Relaxed point defects in YMg3 (P63/mmc)

Each is one defect in a periodic cell, named by the atoms that it adds and removes. Nearby atoms may have rearranged, and its site needn't be the most stable one. Unless it was free, the lattice is the bulk crystal's, which may come from another functional.

One interstitial H atom (HMg6Y2), relaxed in r2SCAN with the lattice free:
9
Lattice="0.0194 0.0113 5.1307 2.9168 5.8736 0.0266 -6.5451 0.4108 -0.0267" pbc="T T T"
Mg -3.886 4.312 1.201
Mg -1.8 0.747 1.25
Mg -5.041 1.32 1.272
Y -0.666 3.799 1.351
H -2.435 4.006 2.563
Y -3.141 2.37 3.775
Mg 0.069 1.826 3.876
Mg 1.193 4.92 3.854
Mg -1.975 5.415 3.925
